Relaxed surfaces of BaNb3O6 (P6322)

Miller indices refer to the conventional cell with roughly a = 5.1 Å, c = 13.4 Å. A slab's termination, or an adsorbate's site, needn't be the most stable one. Unless it was free, the lattice is the bulk crystal's, which may come from another functional.

A (10-14) slab (8 Ba, 24 Nb and 48 O atoms), relaxed in r2SCAN:
80
Lattice="5.1082 0 0 0 22.1338 0 0 0 25.7626" pbc="T T F"
O 0.475 11.761 7.308
O 1.512 1.811 7.668
O 4.254 0.234 7.884
Nb 3.29 1.875 8.331
Nb 1.559 12.991 8.363
O 3.43 13.18 8.531
O 1.037 14.709 8.541
O 3.439 9.404 8.589
Nb 4.2 11.245 8.692
O 3.564 3.713 8.819
Ba 2.153 5.894 8.819
O 1.685 20.797 8.875
Nb 0.911 0.439 9.027
O 0.965 8.201 9.528
Nb 1.786 10.119 9.637
Ba 2.845 16.224 9.671
O 4.249 19.579 9.783
O 0.785 12.12 9.862
Nb 3.458 21.464 9.859
O 4.325 1.285 10.053
O 3.5 7.072 10.473
Nb 4.354 9.008 10.498
O 3.462 10.977 10.578
O 1.769 18.376 10.604
Nb 0.85 20.278 10.755
O 1.728 0.115 10.883
Ba 0.02 3.444 11.045
O 0.98 5.938 11.372
Nb 1.79 7.906 11.467
O 0.923 9.836 11.508
O 4.317 17.202 11.454
Nb 3.457 19.119 11.663
O 4.271 21.073 11.766
O 1.782 15.979 12.222
O 3.495 4.845 12.388
Nb 4.365 6.777 12.4
O 3.523 8.724 12.395
Ba 5.061 12.29 12.381
Nb 0.907 17.906 12.459
O 1.738 19.856 12.647
O 4.292 14.714 13.116
Nb 3.461 16.665 13.304
Ba 2.507 0.147 13.382
O 0.968 3.712 13.368
Nb 1.811 5.659 13.362
O 0.941 7.592 13.375
O 4.336 18.591 13.541
O 1.717 13.497 13.997
Nb 0.903 15.451 14.099
O 3.477 2.601 14.255
Nb 4.344 4.53 14.295
O 1.762 17.368 14.309
O 3.534 6.498 14.391
Ba 2.574 8.993 14.717
O 4.282 12.321 14.88
Nb 3.404 14.292 15.008
O 0.908 1.46 15.184
O 4.323 16.194 15.159
Nb 1.8 3.428 15.264
O 0.945 5.364 15.29
O 1.771 11.151 15.71
O 3.339 0.317 15.901
Nb 0.904 13.106 15.904
O 1.694 14.991 15.98
Nb 4.34 2.317 16.126
Ba 0.291 18.346 16.092
O 3.519 4.236 16.234
Nb 3.465 11.997 16.736
Ba 4.707 6.542 16.944
O 1.01 8.723 16.944
O 4.239 13.773 16.887
Nb 1.646 1.192 17.071
O 0.885 3.033 17.173
O 3.591 19.861 17.222
O 0.876 21.39 17.232
Nb 0.736 10.561 17.432
Nb 4.113 21.58 17.399
O 1.7 12.203 17.879
O 4.066 10.625 18.094
O 3.029 0.676 18.455
